Relaxed structures: P42/nmc HfO2(001) on P-43m Cu3TaSe4(100)

5 cells of HfO2(001) on 2 of Cu3TaSe4(100), with [2-10] along [011]; the film is strained by −0.3% and −0.3% in the plane and +0.3% along its normal. The learned potential PET-MAD placed the film on the substrate, for up to three pairs of terminations. DFT then relaxed up to 6 Å on each side of the interface, with the rest of the substrate held and the rest of the film rigid, and the same atoms of each slab alone.

The interface (24 Cu, 35 Hf, 70 O, 32 Se and 8 Ta atoms), relaxed in r2SCAN+rVV10:
169
Lattice="5.6194 5.6194 0 -5.6194 5.6194 0 0 0 56" pbc="T T F"
Cu 2.8 2.812 7.339
Se -1.388 4.231 8.432
Se 1.387 7.006 8.428
Se 1.371 1.375 8.468
Se 4.24 4.24 8.467
Ta 2.807 8.429 9.765
Ta 2.806 2.809 9.915
Cu -0.005 2.867 9.866
Cu -2.756 5.614 9.861
Cu 2.743 5.622 9.863
Cu 0 8.363 9.863
Se 4.202 7.028 11.225
Se 1.407 9.823 11.227
Se 1.39 4.224 11.304
Se -1.399 7.009 11.301
Cu -2.81 2.81 12.662
Cu 2.81 2.81 12.662
Se 1.397 1.397 14.059
Se -1.397 4.222 14.059
Se 4.222 4.222 14.059
Se 1.397 7.017 14.059
Ta -2.81 2.81 15.472
Cu 0 2.81 15.472
Ta 2.81 2.81 15.472
Cu -2.81 5.619 15.472
Cu 2.81 5.619 15.472
Cu 0 8.429 15.472
Se -1.397 1.397 16.884
Se -4.222 4.222 16.884
Se 1.397 4.222 16.884
Se -1.397 7.017 16.884
Cu -2.81 2.81 18.282
Cu 2.81 2.81 18.282
Se 1.397 1.397 19.679
Se -1.397 4.222 19.679
Se 4.222 4.222 19.679
Se 1.397 7.017 19.679
Ta -2.81 2.81 21.091
Cu 0 2.81 21.091
Ta 2.81 2.81 21.091
Cu -2.81 5.619 21.091
Cu 2.81 5.619 21.091
Cu 0 8.429 21.091
Se -1.397 1.397 22.504
Se -4.222 4.222 22.504
Se 1.397 4.222 22.504
Se -1.397 7.017 22.504
Cu -2.808 2.811 23.875
Cu 2.812 2.812 23.921
Se -1.36 4.197 25.252
Se 4.179 4.256 25.319
Se -4.175 6.99 25.32
Se 1.366 7.045 25.254
Ta -2.806 2.812 26.649
Cu 0.006 2.788 26.677
Cu -2.675 5.635 26.693
Cu 2.683 5.609 26.698
Cu 0.001 8.459 26.674
Ta 2.813 2.813 26.769
Se 1.344 4.175 28.123
Se -4.185 4.279 28.077
Se 4.193 6.967 28.079
Se -1.336 7.069 28.119
Cu -2.799 2.821 29.286
O 0.584 1.68 31.056
O 1.715 5.07 31.144
O -1.669 6.206 31.146
O -0.529 9.592 31.055
O -2.786 2.83 31.182
Hf 1.141 3.336 31.993
Hf -5.592 5.636 32
Hf -1.091 7.937 31.994
Hf -2.201 4.58 32.109
Hf 2.251 6.691 32.108
O 2.84 2.847 32.95
O -0.492 3.969 32.979
O -3.937 5.082 32.992
O 3.997 6.215 32.983
O 0.555 7.333 32.98
O 0.602 1.729 33.687
O -2.784 2.819 33.728
O 1.751 5.158 33.734
O -1.698 6.112 33.732
O -0.55 9.538 33.685
Hf -1.121 2.173 34.676
Hf 3.381 4.421 34.683
Hf -0.002 5.545 34.689
Hf -3.397 6.667 34.688
Hf 1.111 8.918 34.674
O -0.543 3.858 35.687
O -3.933 4.982 35.691
O 3.955 6.11 35.686
O 0.567 7.239 35.688
O -2.799 8.356 35.674
O 0.58 1.603 36.268
O 1.696 4.977 36.279
O -1.673 6.102 36.281
O 2.824 8.348 36.281
O -0.562 9.477 36.267
Hf 1.126 3.295 37.289
Hf -2.246 4.419 37.289
Hf 2.25 6.667 37.289
Hf -1.122 7.791 37.289
Hf 0.002 11.162 37.289
O -0.56 3.857 38.331
O -3.932 4.981 38.331
O 3.935 6.105 38.331
O 0.564 7.229 38.331
O -2.808 8.352 38.331
O 0.564 1.609 38.831
O 1.688 4.981 38.831
O -1.684 6.105 38.831
O 2.812 8.352 38.831
O -0.56 9.476 38.831
Hf -1.122 2.171 39.873
Hf 3.374 4.419 39.873
Hf 0.002 5.543 39.873
Hf -3.37 6.667 39.873
Hf 1.126 8.915 39.873
O -0.56 3.857 40.914
O -3.932 4.981 40.914
O 3.935 6.105 40.914
O 0.564 7.229 40.914
O -2.808 8.352 40.914
O 0.564 1.609 41.415
O 1.688 4.981 41.415
O -1.684 6.105 41.415
O 2.812 8.352 41.415
O -0.56 9.476 41.415
Hf 1.126 3.295 42.456
Hf -2.246 4.419 42.456
Hf 2.25 6.667 42.456
Hf -1.122 7.791 42.456
Hf 0.002 11.162 42.456
O -0.558 3.863 43.472
O -3.93 4.987 43.472
O 3.937 6.111 43.472
O 0.566 7.235 43.472
O -2.806 8.358 43.472
O 0.567 1.613 44.067
O 1.69 4.984 44.067
O -1.681 6.108 44.067
O 2.814 8.356 44.067
O -0.557 9.48 44.067
Hf -1.126 2.163 45.069
Hf 3.37 4.41 45.069
Hf -0.002 5.534 45.069
Hf -3.373 6.658 45.069
Hf 1.122 8.906 45.069
O -0.541 3.843 46.046
O -3.912 4.967 46.046
O 3.955 6.091 46.046
O 0.583 7.215 46.046
O -2.788 8.338 46.046
O 0.587 1.593 46.774
O 1.711 4.965 46.774
O -1.66 6.088 46.774
O 2.835 8.336 46.774
O -0.537 9.46 46.774
Hf 1.145 3.28 47.712
Hf -2.227 4.404 47.712
Hf 2.268 6.651 47.712
Hf -1.103 7.775 47.712
Hf 0.021 11.147 47.712
O -0.54 3.84 48.659
O -3.912 4.964 48.659
O 3.955 6.088 48.659
O 0.584 7.212 48.659
O -2.788 8.336 48.659

The strained slab of P42/nmc HfO2(001) alone (35 Hf and 70 O atoms), relaxed in r2SCAN+rVV10:
105
Lattice="5.6194 5.6194 0 -5.6194 5.6194 0 0 0 30.72" pbc="T T F"
O 0.587 1.695 6.588
O -2.785 2.819 6.589
O 1.711 5.066 6.588
O -1.661 6.191 6.589
O -0.537 9.562 6.588
Hf 1.15 3.38 7.531
Hf -2.221 4.504 7.532
Hf -5.593 5.628 7.531
Hf 2.274 6.752 7.532
Hf -1.097 7.876 7.532
O -0.532 3.95 8.467
O -3.905 5.073 8.468
O 3.963 6.198 8.467
O 0.591 7.321 8.467
O -2.781 8.445 8.468
O 0.587 1.684 9.196
O -2.785 2.808 9.196
O 1.711 5.056 9.196
O -1.662 6.179 9.196
O -0.538 9.551 9.196
Hf -1.128 2.168 10.169
Hf 3.368 4.415 10.17
Hf -0.004 5.54 10.169
Hf -3.376 6.663 10.17
Hf 1.12 8.911 10.169
O -0.543 3.853 11.173
O -3.915 4.977 11.173
O 3.953 6.101 11.173
O 0.581 7.225 11.173
O -2.791 8.348 11.173
O 0.582 1.599 11.763
O 1.706 4.97 11.763
O -1.665 6.094 11.763
O 2.83 8.342 11.763
O -0.542 9.466 11.763
Hf 1.132 3.288 12.778
Hf -2.24 4.412 12.778
Hf 2.256 6.66 12.778
Hf -1.116 7.784 12.778
Hf 0.008 11.155 12.778
O -0.554 3.85 13.819
O -3.926 4.974 13.819
O 3.941 6.098 13.819
O 0.57 7.222 13.819
O -2.802 8.346 13.819
O 0.57 1.603 14.32
O 1.694 4.974 14.32
O -1.678 6.098 14.32
O 2.817 8.346 14.32
O -0.554 9.47 14.32
Hf -1.116 2.164 15.362
Hf 3.379 4.412 15.362
Hf 0.008 5.536 15.362
Hf -3.364 6.66 15.362
Hf 1.132 8.908 15.362
O -0.554 3.85 16.403
O -3.926 4.974 16.403
O 3.941 6.098 16.403
O 0.57 7.222 16.403
O -2.802 8.346 16.403
O 0.57 1.603 16.904
O 1.694 4.974 16.904
O -1.678 6.098 16.904
O 2.817 8.346 16.904
O -0.554 9.47 16.904
Hf 1.132 3.288 17.945
Hf -2.24 4.412 17.945
Hf 2.256 6.66 17.945
Hf -1.116 7.784 17.945
Hf 0.008 11.155 17.945
O -0.552 3.856 18.961
O -3.924 4.98 18.961
O 3.943 6.104 18.961
O 0.572 7.228 18.961
O -2.8 8.352 18.961
O 0.572 1.606 19.556
O 1.696 4.978 19.556
O -1.675 6.101 19.556
O 2.82 8.349 19.556
O -0.551 9.473 19.556
Hf -1.12 2.156 20.558
Hf 3.376 4.404 20.558
Hf 0.004 5.528 20.558
Hf -3.368 6.652 20.558
Hf 1.128 8.899 20.558
O -0.535 3.836 21.535
O -3.906 4.96 21.535
O 3.961 6.084 21.535
O 0.589 7.208 21.535
O -2.783 8.332 21.535
O 0.593 1.586 22.263
O 1.717 4.958 22.263
O -1.654 6.082 22.263
O 2.841 8.33 22.263
O -0.531 9.453 22.263
Hf 1.15 3.273 23.201
Hf -2.221 4.397 23.201
Hf 2.274 6.644 23.201
Hf -1.097 7.768 23.201
Hf 0.027 11.14 23.201
O -0.535 3.833 24.148
O -3.906 4.957 24.148
O 3.961 6.081 24.148
O 0.589 7.205 24.148
O -2.782 8.329 24.148
